Relaxed structures: I-4 ZnGa2Se4(100) on F-43m AlP(100)

1 cell of ZnGa2Se4(100) on 4 of AlP(100), with [010] along [001]; the film is strained by +0.5% and −1.2% in the plane and +0.5% along its normal. The learned potential PET-MAD placed the film on the substrate, for up to three pairs of terminations. DFT then relaxed up to 6 Å on each side of the interface, with the rest of the substrate held and the rest of the film rigid, and the same atoms of each slab alone.

The interface (28 Al, 14 Ga, 28 P, 28 Se and 7 Zn atoms), relaxed in r2SCAN+rVV10:
105
Lattice="3.8633 3.8633 0 -7.7267 7.7267 0 0 0 53.76" pbc="T T F"
P -1.929 3.85 7.375
P -5.793 7.714 7.375
Al -3.37 3.862 9.067
Al -0.495 3.865 9.071
Al -7.234 7.725 9.067
Al -4.359 7.729 9.071
P 0.002 1.931 10.339
P -3.861 5.794 10.339
P -0.004 5.797 10.342
P -3.867 9.661 10.342
Al 1.932 1.963 11.722
Al -1.931 5.826 11.722
Al 1.933 5.763 11.718
Al -1.93 9.626 11.718
P -1.931 3.861 13.059
P 1.931 3.864 13.098
P -5.794 7.724 13.059
P -1.932 7.727 13.098
Al 0 0 14.439
Al -3.863 3.863 14.439
Al 0 3.863 14.439
Al -3.863 7.727 14.439
P 0 1.932 15.805
P -3.863 5.795 15.805
P 0 5.795 15.805
P -3.863 9.658 15.805
Al -1.932 1.932 17.171
Al 1.932 1.932 17.171
Al -5.795 5.795 17.171
Al -1.932 5.795 17.171
P -1.932 3.863 18.537
P 1.932 3.863 18.537
P -5.795 7.727 18.537
P -1.932 7.727 18.537
Al 0 0 19.903
Al -3.863 3.863 19.903
Al 0 3.863 19.903
Al -3.863 7.727 19.903
P 0.001 1.932 21.27
P -3.864 5.795 21.267
P -0.001 5.796 21.267
P -3.862 9.657 21.267
Al -5.795 5.81 22.632
Al -1.932 5.792 22.626
Al 1.928 5.782 22.636
Al -5.79 9.661 22.64
P -1.926 3.866 23.997
P 1.938 3.861 24.002
P -5.803 7.726 24.006
P -1.939 7.729 23.998
Al -3.862 3.895 25.322
Al -0.005 0.132 25.404
Al 0.007 3.667 25.361
Al -3.871 7.755 25.354
P -3.867 5.804 26.732
Se 0.032 5.769 26.75
P 0.23 1.925 26.808
Se -3.973 9.681 26.81
Zn -1.622 1.952 28.116
Ga -5.786 5.789 28.103
Ga -2.003 5.797 28.149
Se 1.947 3.75 29.449
Se -5.804 7.818 29.414
Se -2.026 3.881 29.597
Se -1.794 7.73 29.556
Ga 0.024 3.885 30.89
Ga -7.72 7.728 30.891
Zn -3.861 7.727 30.898
Se -3.847 5.665 32.22
Se 0.003 5.917 32.188
Se 0.145 1.945 32.326
Se -3.952 9.681 32.37
Zn -1.911 1.933 33.666
Ga -5.775 5.802 33.661
Ga -1.909 5.798 33.656
Se 1.945 3.737 34.998
Se -5.788 7.835 34.965
Se -2.012 3.889 35.139
Se -1.796 7.734 35.102
Ga 0.02 3.87 36.443
Ga -7.704 7.729 36.437
Zn -3.842 7.728 36.448
Se 0.007 5.904 37.746
Se -3.85 5.669 37.779
Se 0.135 1.939 37.883
Se -3.944 9.684 37.92
Zn -1.911 1.933 39.229
Ga -5.775 5.802 39.224
Ga -1.909 5.798 39.218
Se -5.788 7.835 40.528
Se 1.945 3.737 40.561
Se -2.003 3.878 40.696
Se -1.798 7.741 40.666
Ga 0.021 0.023 41.997
Ga 0.037 3.875 42.017
Zn -3.869 7.747 42.005
Se -3.725 5.706 43.327
Se -0.089 5.889 43.31
Se 0.145 1.932 43.472
Se -3.96 9.711 43.519
Ga -1.85 9.13 44.462
Zn -1.972 2.466 44.56
Ga -1.874 5.729 45.042
Se -2.009 7.766 46.293
Se -1.796 3.851 46.398

The strained slab of I-4 ZnGa2Se4(100) alone (14 Ga, 28 Se and 7 Zn atoms), relaxed in r2SCAN+rVV10:
49
Lattice="3.8633 3.8633 0 -7.7267 7.7267 0 0 0 33.6" pbc="T T F"
Se 0.036 5.669 6.853
Se -3.87 5.9 6.965
Ga -1.838 5.766 8.204
Zn 1.415 5.881 8.696
Ga -5.232 5.728 8.794
Se -5.826 7.844 9.721
Se 1.951 3.745 9.768
Se -2.008 3.991 9.947
Se -1.829 7.617 9.925
Ga 0 0.007 11.235
Ga 0.013 3.843 11.229
Zn -3.869 7.778 11.256
Se 0.012 5.889 12.539
Se -3.858 5.687 12.568
Se 0.149 1.93 12.682
Se -3.963 9.704 12.729
Zn -1.911 1.935 14.017
Ga -5.776 5.803 14.012
Ga -1.91 5.799 14.006
Se 1.944 3.739 15.348
Se -5.789 7.837 15.316
Se -2.013 3.89 15.489
Se -1.797 7.735 15.452
Ga 0.019 3.872 16.794
Ga -7.705 7.731 16.788
Zn -3.843 7.73 16.798
Se -3.851 5.67 18.13
Se 0.006 5.905 18.097
Se 0.135 1.94 18.234
Se -3.945 9.685 18.271
Zn -1.911 1.935 19.58
Ga -5.776 5.803 19.575
Ga -1.91 5.799 19.569
Se 1.944 3.739 20.911
Se -5.789 7.837 20.878
Se -2.004 3.88 21.047
Se -1.799 7.742 21.017
Ga 0.02 0.024 22.348
Ga 0.036 3.877 22.368
Zn -3.87 7.748 22.355
Se -3.726 5.708 23.677
Se -0.09 5.891 23.661
Se 0.144 1.933 23.822
Se -3.96 9.713 23.869
Ga -1.851 9.131 24.813
Zn -1.973 2.468 24.911
Ga -1.874 5.73 25.393
Se -2.01 7.768 26.644
Se -1.797 3.852 26.749

The interface (28 Al, 14 Ga, 28 P, 28 Se and 7 Zn atoms), relaxed in r2SCAN+rVV10:
105
Lattice="3.8633 3.8633 0 -7.7267 7.7267 0 0 0 51.84" pbc="T T F"
P -1.929 3.616 6.637
P 1.932 4.116 6.638
P -5.792 7.479 6.637
P -1.931 7.98 6.638
Al 1.935 1.935 6.665
Al -1.928 5.798 6.665
Al 0.001 0 8.045
Al -3.862 3.863 8.045
Al 0 3.86 8.047
Al -3.864 7.724 8.047
P 0.017 1.929 9.438
P -3.846 5.792 9.438
P -0.017 5.794 9.435
P -3.88 9.657 9.435
Al -1.929 5.795 10.812
Al 1.932 5.794 10.788
Al -5.792 9.659 10.812
Al -1.932 9.657 10.788
P -1.932 3.863 12.165
P 1.932 3.863 12.165
P -5.795 7.727 12.165
P -1.932 7.727 12.165
Al 0 0 13.53
Al -3.863 3.863 13.53
Al 0 3.863 13.53
Al -3.863 7.727 13.53
P 0 1.932 14.896
P -3.863 5.795 14.896
P 0 5.795 14.896
P -3.863 9.658 14.896
Al -1.932 1.932 16.262
Al 1.932 1.932 16.262
Al -5.795 5.795 16.262
Al -1.932 5.795 16.262
P -1.932 3.863 17.628
P 1.932 3.863 17.628
P -5.795 7.727 17.628
P -1.932 7.727 17.628
Al -3.852 3.925 18.966
Al -0.001 3.874 19.005
Al -3.867 7.72 19.032
Al -3.871 11.521 18.978
P -0.052 1.863 20.305
P 0.038 5.884 20.311
P -3.81 5.781 20.42
P -3.895 9.646 20.426
Al -1.935 1.952 21.729
Al -5.913 9.52 21.727
Al -1.823 5.943 21.754
Al -1.903 9.615 21.776
P 1.156 3.85 22.926
P -1.139 3.929 22.955
P -6.035 7.64 23.14
P -1.71 7.736 23.268
Al -3.905 7.963 23.789
Al 0.038 3.919 25.006
Se -0.272 1.575 25.605
Se -4.126 9.585 25.597
Ga 1.371 5.149 26.795
Ga -6.064 9.246 27.006
Zn -2.551 9.173 27.287
Se -2.298 3.388 28.108
Se -2.195 7.018 28.216
Se 1.827 3.404 28.491
Se -6.099 7.314 28.49
Zn -0.318 3.32 29.618
Ga -0.238 7.181 29.671
Ga -4.077 7.169 29.757
Se -0.288 1.285 31.027
Se -4.132 9.233 30.999
Se -0.392 5.281 31.148
Se -4 5.226 31.15
Ga 1.652 5.267 32.464
Ga -6.072 9.126 32.458
Zn -2.211 9.124 32.468
Se -2.224 3.437 33.767
Se -2.218 7.065 33.8
Se 1.767 3.335 33.904
Se -6.176 7.217 33.941
Zn -0.279 3.33 35.25
Ga -4.143 7.198 35.245
Ga -0.278 7.194 35.239
Se -4.156 9.232 36.548
Se -0.287 1.27 36.581
Se -4.028 5.267 36.685
Se -0.381 5.285 36.722
Ga 1.652 5.267 38.026
Ga -6.072 9.126 38.021
Zn -2.211 9.124 38.031
Se -2.224 3.437 39.33
Se -2.218 7.065 39.363
Se 1.766 3.342 39.468
Se -6.166 7.206 39.498
Zn -0.306 3.348 40.807
Ga -4.126 7.203 40.819
Ga -0.279 7.214 40.799
Se -0.161 1.308 42.129
Se -4.253 9.217 42.113
Se -4.018 5.26 42.274
Se -0.396 5.313 42.321
Ga 1.713 4.731 43.265
Zn -2.272 9.658 43.363
Ga -6.037 9.057 43.844
Se 1.554 3.368 45.095
Se -5.959 7.178 45.2
